Relaxed structures from a DFT study of the reaction O2* → 2 O* on Rh(111) precovered with 1.9 acac per nm²

They can include metastable forms and reference structures, such as a clean host or a free molecule. Learned potentials proposed many of the starting structures, and made any amorphous part.

A slab (C15H21O6Rh100), relaxed in rev-vdW-DF2 with the first 50 atoms held:
142
Lattice="13.4753 0 0 -6.7377 11.67 0 0 0 25" pbc="T T F"
Rh 0 1.556 6
Rh 2.695 1.556 6
Rh 5.39 1.556 6
Rh 8.085 1.556 6
Rh 10.78 1.556 6
Rh -1.347 3.89 6
Rh 1.348 3.89 6
Rh 4.043 3.89 6
Rh 6.738 3.89 6
Rh 9.433 3.89 6
Rh -2.695 6.224 6
Rh 0 6.224 6
Rh 2.695 6.224 6
Rh 5.39 6.224 6
Rh 8.085 6.224 6
Rh -4.043 8.558 6
Rh -1.347 8.558 6
Rh 1.348 8.558 6
Rh 4.043 8.558 6
Rh 6.738 8.558 6
Rh -5.39 10.892 6
Rh -2.695 10.892 6
Rh 0 10.892 6
Rh 2.695 10.892 6
Rh 5.39 10.892 6
Rh 1.348 0.778 8.2
Rh 4.043 0.778 8.2
Rh 6.738 0.778 8.2
Rh 9.433 0.778 8.2
Rh 12.128 0.778 8.2
Rh 0 3.112 8.2
Rh 2.695 3.112 8.2
Rh 5.39 3.112 8.2
Rh 8.085 3.112 8.2
Rh 10.78 3.112 8.2
Rh -1.347 5.446 8.2
Rh 1.348 5.446 8.2
Rh 4.043 5.446 8.2
Rh 6.738 5.446 8.2
Rh 9.433 5.446 8.2
Rh -2.695 7.78 8.2
Rh 0 7.78 8.2
Rh 2.695 7.78 8.2
Rh 5.39 7.78 8.2
Rh 8.085 7.78 8.2
Rh -4.043 10.114 8.2
Rh -1.347 10.114 8.2
Rh 1.348 10.114 8.2
Rh 4.043 10.114 8.2
Rh 6.738 10.114 8.2
Rh 9.436 2.335 10.346
Rh 2.691 4.662 10.344
Rh 5.391 4.664 10.347
Rh 8.091 4.675 10.347
Rh 1.343 6.994 10.35
Rh 0.005 9.336 10.344
Rh 1.35 11.666 10.349
Rh 2.696 0 10.357
Rh 5.391 0.023 10.371
Rh 1.357 2.311 10.385
Rh 4.043 2.325 10.37
Rh 6.751 2.315 10.429
Rh 12.122 2.327 10.413
Rh -0.018 4.646 10.364
Rh -2.689 4.679 10.37
Rh -4.013 7.024 10.441
Rh -1.346 6.996 10.357
Rh 4.04 7.02 10.381
Rh 6.743 7.009 10.351
Rh -5.38 9.336 10.353
Rh -2.676 9.333 10.388
Rh 2.686 9.309 10.401
Rh 5.382 9.342 10.374
Rh 6.732 11.649 10.421
Rh 4.046 11.661 10.354
Rh 0.003 1.547 12.522
Rh 10.77 1.619 12.541
Rh 1.363 3.897 12.513
Rh 4.041 3.924 12.504
Rh 6.737 3.927 12.521
Rh 9.399 3.932 12.499
Rh 0.024 6.2 12.545
Rh 2.699 6.204 12.508
Rh 5.394 6.215 12.521
Rh 8.06 6.227 12.532
Rh 6.718 8.523 12.504
Rh -1.332 8.611 12.532
Rh -2.679 10.914 12.544
Rh -0.005 10.921 12.498
Rh 2.665 10.892 12.535
Rh 5.403 1.57 12.601
Rh 8.116 1.577 12.604
Rh -1.324 3.893 12.588
Rh 4.007 8.545 12.594
Rh -4.056 8.584 12.6
Rh 1.309 8.557 12.583
Rh -5.442 10.86 12.553
Rh 2.694 1.566 12.705
Rh -2.685 6.232 12.704
Rh 5.355 10.891 12.717
O 9.55 1.259 14.258
O -0.161 8.23 14.271
O -4.479 10.035 14.278
C -0.348 6.872 14.496
C -3.428 10.914 14.508
C 2.991 11.568 14.489
C 2.821 0.651 14.647
O 5.001 1.685 14.614
O -1.549 4.149 14.61
O 4.179 8.844 14.613
C -1.802 6.544 14.657
C 4.441 11.24 14.662
C 3.702 1.772 14.823
C -2.295 5.209 14.838
C 4.925 9.903 14.854
H 11.769 0.372 15.127
H 1.826 0.744 15.106
H -2.402 7.336 15.125
H 3.691 3.896 15.212
H 9.375 4.091 15.226
H 1.66 6.567 15.235
H 0.973 11.28 15.196
H 6.744 8.814 15.257
H -2.041 9.446 15.307
C 0.626 6.301 15.504
H 2.075 9.905 15.526
C 1.999 10.999 15.48
C 3.249 2.971 15.619
H 2.155 3.067 15.633
C 9.919 4.962 15.627
H 0.53 5.209 15.557
H 9.257 5.838 15.636
C -2.447 10.434 15.555
H -1.613 11.142 15.645
C 6.159 9.648 15.677
H 6.804 10.533 15.75
H 0.406 6.729 16.501
H -2.969 10.373 16.529
H 2.207 11.421 16.481
H 3.616 2.857 16.654
H 10.208 4.716 16.665
H 5.833 9.348 16.689
